Relaxed surfaces of Ge6Ga2Zr6Sc3Te (P-4m2)

Miller indices refer to the conventional cell with roughly a = 3.9 Å, c = 46.8 Å. A slab's termination, or an adsorbate's site, needn't be the most stable one. Unless it was free, the lattice is the bulk crystal's, which may come from another functional.

A (110) slab (16 Ga, 48 Ge, 24 Sc, 8 Te and 48 Zr atoms), relaxed in r2SCAN+rVV10 with the first 72 atoms held:
144
Lattice="5.4609 0 0 0 46.9961 0 0 0 24.5566" pbc="T T F"
Ga 2.73 3.407 10.23
Zr 0 3.976 10.23
Zr 2.73 6.168 10.23
Ge 0 6.772 10.23
Ge 0 13.584 10.23
Zr 2.73 14.081 10.23
Zr 0 16.337 10.23
Ge 2.73 16.823 10.23
Ge 2.73 30.173 10.23
Zr 0 30.659 10.23
Zr 2.73 32.916 10.23
Ge 0 33.412 10.23
Ge 0 40.224 10.23
Zr 2.73 40.828 10.23
Zr 0 43.02 10.23
Ga 2.73 43.589 10.23
Zr 1.365 1.076 11.596
Ge 4.096 1.705 11.596
Ga 4.096 8.512 11.596
Zr 1.365 9.005 11.596
Sc 4.096 11.275 11.596
Ge 1.365 11.762 11.596
Ge 1.365 18.678 11.596
Sc 4.096 19.123 11.596
Sc 1.365 21.338 11.596
Te 4.096 22.136 11.596
Te 1.365 24.86 11.596
Sc 4.096 25.658 11.596
Sc 1.365 27.873 11.596
Ge 4.096 28.319 11.596
Ge 4.096 35.234 11.596
Sc 1.365 35.721 11.596
Zr 4.096 37.991 11.596
Ga 1.365 38.484 11.596
Ge 1.365 45.291 11.596
Zr 4.096 45.92 11.596
Ga 0 3.407 12.961
Zr 2.73 3.976 12.961
Zr 0 6.168 12.961
Ge 2.73 6.772 12.961
Ge 2.73 13.584 12.961
Zr 0 14.081 12.961
Zr 2.73 16.337 12.961
Ge 0 16.823 12.961
Ge 0 30.173 12.961
Zr 2.73 30.659 12.961
Zr 0 32.916 12.961
Ge 2.73 33.412 12.961
Ge 2.73 40.224 12.961
Zr 0 40.828 12.961
Zr 2.73 43.02 12.961
Ga 0 43.589 12.961
Zr 4.096 1.076 14.326
Ge 1.365 1.705 14.326
Ga 1.365 8.512 14.326
Zr 4.096 9.005 14.326
Sc 1.365 11.275 14.326
Ge 4.096 11.762 14.326
Ge 4.096 18.678 14.326
Sc 1.365 19.123 14.326
Sc 4.096 21.338 14.326
Te 1.365 22.136 14.326
Te 4.096 24.86 14.326
Sc 1.365 25.658 14.326
Sc 4.096 27.873 14.326
Ge 1.365 28.319 14.326
Ge 1.365 35.234 14.326
Sc 4.096 35.721 14.326
Zr 1.365 37.991 14.326
Ga 4.096 38.484 14.326
Ge 4.096 45.291 14.326
Zr 1.365 45.92 14.326
Ga 5.329 3.327 7.43
Ge 2.808 6.792 7.443
Ge 2.635 13.525 7.399
Ge 0.104 16.83 7.378
Ge 5.357 30.166 7.378
Ge 2.826 33.471 7.399
Ge 2.653 40.204 7.443
Ga 0.131 43.669 7.43
Zr 2.683 4.059 7.625
Zr 2.778 42.937 7.625
Zr 0.012 6.082 7.665
Zr 5.435 14.135 7.651
Zr 2.76 16.237 7.657
Zr 2.701 30.759 7.657
Zr 0.026 32.861 7.651
Zr 5.449 40.914 7.665
Ge 4.096 11.758 8.538
Te 1.361 21.936 8.485
Te 4.1 25.06 8.485
Ge 1.365 35.239 8.538
Ga 1.3 8.489 8.605
Ge 4.088 18.605 8.605
Ge 1.373 28.391 8.605
Ga 4.16 38.507 8.605
Ge 1.39 1.66 8.659
Ge 4.071 45.336 8.659
Zr 4.128 1.109 8.945
Zr 4.024 8.96 8.897
Sc 1.395 11.303 8.894
Sc 1.316 19.036 8.881
Sc 4.092 21.29 8.924
Sc 1.369 25.706 8.924
Sc 4.144 27.96 8.881
Sc 4.066 35.693 8.894
Zr 1.437 38.036 8.897
Zr 1.333 45.887 8.945
Zr 5.393 3.933 15.633
Zr 2.743 6.205 15.613
Zr 2.688 14.016 15.626
Zr 5.455 16.333 15.595
Zr 0.006 30.664 15.595
Zr 2.773 32.98 15.626
Zr 2.718 40.791 15.613
Zr 0.068 43.063 15.633
Ge 0.011 6.715 15.916
Ge 5.45 40.281 15.916
Ga 2.674 3.426 15.955
Ge 5.423 13.604 15.963
Ge 2.718 16.713 15.962
Ge 2.743 30.284 15.962
Ge 0.038 33.392 15.963
Ga 2.787 43.57 15.955
Zr 1.362 1.02 16.9
Sc 4.144 11.193 16.942
Sc 1.316 35.804 16.942
Zr 4.099 45.976 16.9
Zr 1.292 9.092 16.953
Sc 4.081 19.012 16.958
Sc 1.394 21.17 16.984
Sc 4.066 25.826 16.984
Sc 1.38 27.984 16.958
Zr 4.169 37.904 16.953
Ge 4.165 1.7 17.108
Ga 3.945 8.373 17.135
Ge 1.48 11.822 17.098
Ge 1.279 18.508 17.092
Ge 4.182 28.488 17.092
Ge 3.981 35.175 17.098
Ga 1.516 38.623 17.135
Ge 1.296 45.296 17.108
Te 4.122 21.878 17.439
Te 1.339 25.119 17.439

A (110) slab (16 Ga, 48 Ge, 24 Sc, 8 Te and 48 Zr atoms), relaxed in r2SCAN+rVV10 with the first 56 atoms held:
144
Lattice="5.4609 0 0 0 46.9961 0 0 0 28.6522" pbc="T T F"
Zr 4.096 1.076 12.961
Ge 1.365 1.705 12.961
Ga 1.365 8.512 12.961
Zr 4.096 9.005 12.961
Sc 1.365 11.275 12.961
Ge 4.096 11.762 12.961
Ge 4.096 18.678 12.961
Sc 1.365 19.123 12.961
Sc 4.096 21.338 12.961
Te 1.365 22.136 12.961
Te 4.096 24.86 12.961
Sc 1.365 25.658 12.961
Sc 4.096 27.873 12.961
Ge 1.365 28.319 12.961
Ge 1.365 35.234 12.961
Sc 4.096 35.721 12.961
Zr 1.365 37.991 12.961
Ga 4.096 38.484 12.961
Ge 4.096 45.291 12.961
Zr 1.365 45.92 12.961
Ga 2.73 3.407 14.326
Zr 0 3.976 14.326
Zr 2.73 6.168 14.326
Ge 0 6.772 14.326
Ge 0 13.584 14.326
Zr 2.73 14.081 14.326
Zr 0 16.337 14.326
Ge 2.73 16.823 14.326
Ge 2.73 30.173 14.326
Zr 0 30.659 14.326
Zr 2.73 32.916 14.326
Ge 0 33.412 14.326
Ge 0 40.224 14.326
Zr 2.73 40.828 14.326
Zr 0 43.02 14.326
Ga 2.73 43.589 14.326
Zr 1.365 1.076 15.691
Ge 4.096 1.705 15.691
Ga 4.096 8.512 15.691
Zr 1.365 9.005 15.691
Sc 4.096 11.275 15.691
Ge 1.365 11.762 15.691
Ge 1.365 18.678 15.691
Sc 4.096 19.123 15.691
Sc 1.365 21.338 15.691
Te 4.096 22.136 15.691
Te 1.365 24.86 15.691
Sc 4.096 25.658 15.691
Sc 1.365 27.873 15.691
Ge 4.096 28.319 15.691
Ge 4.096 35.234 15.691
Sc 1.365 35.721 15.691
Zr 4.096 37.991 15.691
Ga 1.365 38.484 15.691
Ge 1.365 45.291 15.691
Zr 4.096 45.92 15.691
Ge 1.284 1.697 7.485
Ge 4.177 45.299 7.485
Zr 4.097 1.018 7.712
Zr 1.364 45.978 7.712
Ga 2.774 3.425 8.617
Ga 2.687 43.571 8.617
Ge 0.07 6.776 8.811
Ge 5.391 40.22 8.811
Zr 0.051 3.983 8.962
Zr 5.409 43.013 8.962
Zr 2.719 6.151 9.053
Zr 2.742 40.845 9.053
Ga 4.059 8.485 9.984
Ga 1.402 38.511 9.984
Ge 1.238 11.821 10.196
Ge 4.223 35.175 10.196
Zr 1.371 1.068 10.26
Ge 4.082 1.739 10.292
Zr 1.331 9.026 10.274
Sc 4.052 11.28 10.334
Sc 1.409 35.716 10.334
Zr 4.13 37.97 10.274
Ge 1.379 45.257 10.292
Zr 4.09 45.928 10.26
Ge 2.73 13.645 11.29
Ge 2.731 33.351 11.29
Ge 0.084 16.863 11.52
Ge 5.377 30.133 11.52
Ga 0.003 3.413 11.634
Zr 2.722 3.999 11.563
Zr 5.459 6.17 11.59
Zr 0.002 40.826 11.59
Zr 2.739 42.997 11.563
Ga 5.458 43.583 11.634
Ge 2.744 6.798 11.652
Zr 0.016 14.085 11.674
Zr 2.752 16.319 11.746
Zr 2.709 30.677 11.746
Zr 5.445 32.911 11.674
Ge 2.717 40.198 11.652
Zr 2.771 4 16.954
Zr 0.003 6.148 16.956
Ge 2.722 13.554 16.972
Zr 5.441 14.047 17.05
Ge 0.005 16.787 17.017
Ge 5.456 30.209 17.017
Zr 0.02 32.949 17.05
Ge 2.739 33.442 16.972
Zr 5.458 40.848 16.956
Zr 2.69 42.996 16.954
Ga 0.128 3.331 17.113
Zr 2.728 16.308 17.059
Zr 2.733 30.688 17.059
Ga 5.333 43.665 17.113
Ge 2.73 6.717 17.244
Ge 2.731 40.279 17.244
Zr 4.083 8.985 18.338
Zr 1.378 38.011 18.338
Sc 1.355 11.218 18.369
Ge 4.088 18.587 18.374
Sc 1.374 19.056 18.446
Sc 4.087 27.941 18.446
Ge 1.373 28.409 18.374
Sc 4.106 35.779 18.369
Ga 1.25 8.366 18.495
Te 1.359 22.108 18.531
Te 4.102 24.888 18.531
Ga 4.211 38.63 18.495
Sc 4.086 21.285 18.582
Sc 1.374 25.711 18.582
Ge 4.109 11.69 18.721
Ge 1.352 35.306 18.721
Zr 2.729 14.009 19.577
Zr 5.424 16.228 19.649
Zr 0.037 30.768 19.649
Zr 2.732 32.987 19.577
Ge 0.068 13.475 19.85
Ge 5.393 33.522 19.85
Ge 2.686 16.636 20.057
Ge 2.774 30.36 20.057
Sc 4.058 18.911 21.035
Sc 1.403 28.085 21.035
Ge 1.248 18.391 21.195
Sc 1.386 21.038 21.151
Sc 4.075 25.958 21.151
Ge 4.213 28.605 21.195
Te 4.114 21.756 21.641
Te 1.347 25.24 21.641

A (101) slab (12 Ga, 36 Ge, 18 Sc, 6 Te and 36 Zr atoms), relaxed in r2SCAN+rVV10 with the first 46 atoms held:
108
Lattice="3.8614 0 0 0 47.1545 0 0 0 28.1158" pbc="T T F"
Ge 1.931 6.275 11.726
Ge 0 29.756 11.718
Zr 0 8.501 11.909
Zr 0 32.489 11.943
Ge 0 11.248 12.135
Ge 1.931 34.8 12.133
Ge 1.931 13.064 12.284
Zr 1.931 37.547 12.358
Zr 1.931 15.808 12.509
Zr 0 40.375 12.591
Ge 0 18.14 12.701
Ga 0 43.127 12.817
Sc 0 20.792 12.919
Zr 1.931 45.449 13.008
Ge 1.931 1.067 13.235
Te 0 24.302 13.207
Ga 0 2.763 13.375
Sc 0 27.305 13.454
Zr 0 5.515 13.601
Zr 1.931 30.082 13.682
Ga 1.931 7.851 13.793
Ge 1.931 32.826 13.908
Sc 1.931 10.605 14.019
Sc 0 35.126 14.097
Zr 0 13.401 14.249
Ga 0 37.881 14.323
Ge 0 16.134 14.473
Ge 1.931 39.615 14.465
Sc 1.931 18.427 14.662
Zr 1.931 42.401 14.694
Te 1.931 21.429 14.908
Ge 0 44.665 14.88
Zr 0 0.282 15.108
Sc 1.931 24.94 15.197
Zr 1.931 3.172 15.346
Ge 1.931 27.591 15.415
Ge 1.931 5.959 15.575
Ge 0 29.439 15.567
Zr 0 8.185 15.757
Zr 0 32.173 15.791
Ge 0 10.932 15.983
Ge 1.931 34.483 15.981
Ge 1.931 12.748 16.132
Zr 1.931 37.231 16.207
Zr 1.931 15.492 16.358
Zr 0 40.059 16.439
Sc 1.931 26.087 7.535
Ge 1.931 28.686 7.536
Ge 0 30.28 7.789
Zr 0 32.951 8.242
Ge 1.931 35.001 8.195
Zr 1.931 37.914 8.606
Ga 0 43.639 8.845
Zr 0 40.667 8.87
Te 0 24.73 9.07
Zr 1.931 45.738 9.284
Ge 1.931 1.336 9.382
Ga 0 2.988 9.522
Sc 0 27.784 9.524
Ga 1.931 7.979 9.798
Zr 0 5.87 9.874
Zr 1.931 30.507 9.894
Ge 1.931 33.224 10.095
Sc 1.931 10.936 10.235
Sc 0 35.495 10.25
Ga 0 38.209 10.501
Zr 0 13.781 10.573
Ge 0 16.595 10.571
Ge 1.931 39.956 10.649
Sc 1.931 18.609 10.82
Zr 1.931 42.731 10.809
Te 1.931 21.454 10.863
Ge 0 44.965 11.045
Sc 1.931 25.154 11.194
Zr 0 0.57 11.288
Zr 1.931 3.494 11.466
Ge 1.931 27.867 11.527
Ge 0 17.833 16.546
Ga 0 42.826 16.649
Sc 0 20.535 16.909
Zr 1.931 45.108 16.879
Ge 1.931 0.727 17.043
Ga 0 2.451 17.179
Te 0 24.296 17.269
Sc 0 27.136 17.307
Zr 1.931 29.893 17.359
Zr 0 5.194 17.473
Ga 1.931 7.504 17.636
Ge 1.931 32.698 17.823
Sc 1.931 10.25 17.857
Sc 0 34.752 17.865
Zr 0 13.008 18.097
Ga 0 37.704 18.137
Ge 0 15.73 18.275
Ge 1.931 39.365 18.365
Zr 1.931 42.142 18.438
Sc 1.931 17.957 18.552
Ge 0 44.198 18.786
Zr 0 47.141 18.804
Zr 1.931 2.835 19.048
Te 1.931 20.98 19.037
Ge 1.931 5.754 19.502
Zr 0 7.791 19.548
Ge 0 10.568 19.914
Zr 1.931 14.971 20.02
Ge 1.931 12.223 20.082
Ge 0 16.938 20.497
Sc 0 19.601 20.578

A (100) slab (12 Ga, 36 Ge, 18 Sc, 6 Te and 36 Zr atoms), relaxed in r2SCAN+rVV10 with the first 36 atoms held:
108
Lattice="3.8614 0 0 0 46.9961 0 0 0 24.6536" pbc="T T F"
Ge 1.931 1.705 11.361
Ga 0 3.407 11.361
Zr 0 6.168 11.361
Ga 1.931 8.512 11.361
Sc 1.931 11.275 11.361
Zr 0 14.081 11.361
Ge 0 16.823 11.361
Sc 1.931 19.123 11.361
Te 1.931 22.136 11.361
Sc 1.931 25.658 11.361
Ge 1.931 28.319 11.361
Ge 0 30.173 11.361
Zr 0 32.916 11.361
Ge 1.931 35.234 11.361
Zr 1.931 37.991 11.361
Zr 0 40.828 11.361
Ga 0 43.589 11.361
Zr 1.931 45.92 11.361
Zr 0 1.076 13.292
Zr 1.931 3.976 13.292
Ge 1.931 6.772 13.292
Zr 0 9.005 13.292
Ge 0 11.762 13.292
Ge 1.931 13.584 13.292
Zr 1.931 16.337 13.292
Ge 0 18.678 13.292
Sc 0 21.338 13.292
Te 0 24.86 13.292
Sc 0 27.873 13.292
Zr 1.931 30.659 13.292
Ge 1.931 33.412 13.292
Sc 0 35.721 13.292
Ga 0 38.484 13.292
Ge 1.931 40.224 13.292
Zr 1.931 43.02 13.292
Ge 0 45.291 13.292
Te 1.931 21.83 7.139
Ge 1.931 28.605 7.34
Ga 1.931 8.292 7.358
Ge 0 16.964 7.443
Ge 0 30.254 7.397
Ge 1.931 35.048 7.414
Ga 0 43.763 7.362
Ge 1.931 1.648 7.501
Ga 0 3.303 7.509
Sc 1.931 18.981 7.465
Sc 1.931 25.972 7.542
Zr 0 6.206 7.629
Sc 1.931 11.314 7.563
Zr 0 32.983 7.649
Zr 1.931 38.025 7.598
Zr 0 40.796 7.627
Zr 1.931 45.893 7.627
Zr 0 14.166 7.698
Sc 0 21.456 9.224
Te 0 24.896 9.294
Zr 1.931 3.976 9.399
Zr 0 8.99 9.39
Ge 0 11.762 9.425
Ge 0 18.722 9.384
Sc 0 27.963 9.386
Sc 0 35.749 9.414
Zr 1.931 43.023 9.393
Ge 0 45.27 9.445
Zr 0 1.044 9.464
Ge 1.931 6.771 9.457
Ge 1.931 13.612 9.473
Zr 1.931 16.363 9.454
Zr 1.931 30.734 9.461
Ge 1.931 33.471 9.458
Ga 0 38.481 9.459
Ge 1.931 40.242 9.458
Ge 1.931 1.696 15.185
Ga 0 3.422 15.178
Ga 1.931 8.497 15.218
Sc 1.931 11.258 15.223
Zr 0 14.042 15.225
Ge 0 16.773 15.188
Ge 0 30.219 15.172
Zr 0 32.975 15.207
Ge 1.931 35.263 15.246
Zr 0 40.901 15.187
Ga 0 43.647 15.207
Zr 1.931 45.923 15.24
Zr 0 6.181 15.252
Sc 1.931 19.031 15.267
Ge 1.931 28.291 15.252
Zr 1.931 38.036 15.305
Te 1.931 22.097 15.372
Sc 1.931 25.567 15.431
Zr 1.931 30.816 16.928
Zr 0 1.112 17.004
Zr 1.931 3.966 17.008
Zr 1.931 16.19 16.989
Zr 1.931 43.121 17.045
Zr 0 8.957 17.098
Sc 0 20.938 17.095
Sc 0 35.703 17.092
Ga 0 38.715 17.135
Ge 1.931 6.917 17.225
Ge 0 11.767 17.243
Sc 0 28.102 17.179
Ge 1.931 33.644 17.212
Ge 1.931 40.373 17.192
Ge 0 45.193 17.223
Ge 1.931 13.439 17.27
Ge 0 18.226 17.282
Te 0 25.261 17.525
